Relaxed crystal structures

La2B4O9 (P-1), relaxed in r2SCAN:
{"group": "P-1", "cell": {"a": 6.345, "b": 6.72, "c": 7.703, "alpha": 101.69, "beta": 96.57, "gamma": 102.6}, "sites": [["La", "2i", 0.0415, 0.0935, 0.281], ["La", "2i", 0.3854, 0.6791, 0.3563], ["B", "2i", 0.1289, 0.3574, 0.6575], ["B", "2i", 0.1634, 0.6688, 0.9238], ["B", "2i", 0.2234, 0.3351, 0.9803], ["B", "2i", 0.4927, 0.1564, 0.1823], ["O", "2i", 0.008, 0.7736, 0.013], ["O", "2i", 0.0486, 0.5329, 0.7505], ["O", "2i", 0.0679, 0.8102, 0.4339], ["O", "2i", 0.2571, 0.2671, 0.7958], ["O", "2i", 0.2689, 0.5604, 0.034], ["O", "2i", 0.2766, 0.4057, 0.5316], ["O", "2i", 0.3184, 0.8499, 0.885], ["O", "2i", 0.3531, 0.2765, 0.1313], ["O", "2i", 0.4387, 0.058, 0.3159]]}

NaLaSiO4 (Pnma), relaxed in r2SCAN:
{"group": "Pbnm", "cell": {"a": 5.187, "b": 11.519, "c": 6.806}, "sites": [["Na", "4a", 0, 0, 0], ["La", "4c", 0.9785, 0.2834, 0.25], ["Si", "4c", 0.4217, 0.0936, 0.25], ["O", "4c", 0.7328, 0.1009, 0.25], ["O", "4c", 0.1942, 0.4623, 0.25], ["O", "8d", 0.2916, 0.1637, 0.0613]]}

La2YB3O9 (C2/c), relaxed in r2SCAN:
{"group": "C2/c", "cell": {"a": 11.636, "b": 6.867, "c": 9.841, "beta": 113.25}, "sites": [["Y", "4c", 0.25, 0.25, 0], ["La", "8f", 0.085, 0.2577, 0.4981], ["B", "8f", 0.1202, 0.0304, 0.2495], ["B", "4e", 0, 0.6873, 0.25], ["O", "8f", 0.1329, 0.0914, 0.1145], ["O", "8f", 0.2199, 0.0765, 0.3901], ["O", "8f", 0.0508, 0.5802, 0.3881], ["O", "8f", 0.3936, 0.3127, 0.2496], ["O", "4e", 0, 0.1198, 0.25]]}

LaYB2O6 (P-1), relaxed in r2SCAN:
{"group": "P-1", "cell": {"a": 6.815, "b": 6.632, "c": 9.766, "alpha": 109.85, "beta": 109.75, "gamma": 60.08}, "sites": [["Y", "1c", 0, 0.5, 0], ["La", "2i", 0.6581, 0.1698, 0.0007], ["La", "1f", 0.5, 0, 0.5], ["Y", "2i", 0.8278, 0.3429, 0.4987], ["B", "2i", 0.0786, 0.1623, 0.2513], ["B", "2i", 0.8565, 0.9139, 0.2578], ["B", "2i", 0.3135, 0.6756, 0.2517], ["O", "2i", 0.0335, 0.2278, 0.1123], ["O", "2i", 0.7965, 0.9642, 0.3978], ["O", "2i", 0.1223, 0.3212, 0.3892], ["O", "2i", 0.706, 0.8612, 0.1183], ["O", "2i", 0.4751, 0.6043, 0.3869], ["O", "2i", 0.366, 0.5221, 0.1102], ["O", "2i", 0.0861, 0.7003, 0.2567], ["O", "2i", 0.2849, 0.9182, 0.2499], ["O", "2i", 0.8758, 0.1326, 0.2568]]}

LaYB2O6 (R-3), relaxed in r2SCAN:
{"group": "R-3", "cell": {"a": 5.075, "c": 17.321}, "sites": [["La", "3a", 0, 0, 0], ["Y", "3b", 0, 0, 0.5], ["B", "6c", 0, 0, 0.246], ["O", "18f", 0.2596, 0.9778, 0.2469]]}

LaYB2O6 (P-1), relaxed in r2SCAN:
{"group": "P-1", "cell": {"a": 6.722, "b": 6.731, "c": 9.762, "alpha": 109.82, "beta": 109.69, "gamma": 60.09}, "sites": [["La", "1c", 0, 0.5, 0], ["La", "2i", 0.6594, 0.17, 0.0012], ["Y", "1f", 0.5, 0, 0.5], ["Y", "2i", 0.8268, 0.3471, 0.4997], ["B", "2i", 0.0854, 0.156, 0.2579], ["B", "2i", 0.8501, 0.9211, 0.264], ["B", "2i", 0.3217, 0.6848, 0.2598], ["O", "2i", 0.0377, 0.2154, 0.1164], ["O", "2i", 0.784, 0.9667, 0.4008], ["O", "2i", 0.1317, 0.3138, 0.3935], ["O", "2i", 0.6967, 0.8734, 0.1228], ["O", "2i", 0.4812, 0.6176, 0.3953], ["O", "2i", 0.3811, 0.5301, 0.1189], ["O", "2i", 0.0872, 0.7107, 0.264], ["O", "2i", 0.2963, 0.9205, 0.2597], ["O", "2i", 0.8758, 0.132, 0.2629]]}

LaYB2O6 (Pmn21), relaxed in r2SCAN:
{"group": "Pmn2_1", "cell": {"a": 5.037, "b": 5.746, "c": 7.983}, "sites": [["La", "2a", 0, 0.9932, 0.0845], ["Y", "2a", 0, 0.4889, 0.414], ["B", "2a", 0, 0.8146, 0.7351], ["B", "2a", 0, 0.3418, 0.7635], ["O", "2a", 0, 0.8295, 0.5642], ["O", "2a", 0, 0.3577, 0.933], ["O", "4b", 0.2349, 0.8208, 0.8226], ["O", "4b", 0.2341, 0.3457, 0.6764]]}

LaYB2O6 (P1), relaxed in r2SCAN:
{"group": "P1", "cell": {"a": 5.026, "b": 5.737, "c": 8.196, "alpha": 90, "beta": 89.67, "gamma": 89.92}, "sites": [["La", "1a", 0, 0.9932, 0.0845], ["La", "1a", 0.4787, -0.0046, 0.577], ["Y", "1a", -0.0076, 0.4765, 0.4282], ["Y", "1a", 0.4723, 0.5026, 0.8983], ["B", "1a", -0.0325, 0.8151, 0.7378], ["B", "1a", 0.4893, 0.1935, 0.2356], ["B", "1a", -0.017, 0.3364, 0.7602], ["B", "1a", 0.5132, 0.6719, 0.2558], ["O", "1a", -0.0486, 0.8245, 0.571], ["O", "1a", 0.4894, 0.1876, 0.0689], ["O", "1a", 0.9809, 0.3569, 0.9246], ["O", "1a", 0.4187, 0.6498, 0.4128], ["O", "1a", 0.2109, 0.8234, 0.8117], ["O", "1a", 0.7398, 0.8195, 0.8306], ["O", "1a", 0.7209, 0.1851, 0.3224], ["O", "1a", 0.2515, 0.1786, 0.3205], ["O", "1a", 0.2218, 0.3381, 0.6767], ["O", "1a", 0.7533, 0.34, 0.6706], ["O", "1a", 0.7833, 0.6766, 0.2279], ["O", "1a", 0.3399, 0.6836, 0.1287]]}

LaYB2O6 (Pmc21), relaxed in r2SCAN:
{"group": "Pmc2_1", "cell": {"a": 5.267, "b": 6.356, "c": 7.141}, "sites": [["La", "2a", 0, 0.1165, 0], ["Y", "2b", 0.5, 0.4629, 0.2993], ["B", "2a", 0, 0.401, 0.5847], ["B", "2b", 0.5, 0.0274, 0.3181], ["O", "2a", 0, 0.2151, 0.6724], ["O", "2b", 0.5, 0.1766, 0.8739], ["O", "4c", 0.223, 0.4917, 0.0451], ["O", "4c", 0.2774, 0.1415, 0.2983]]}
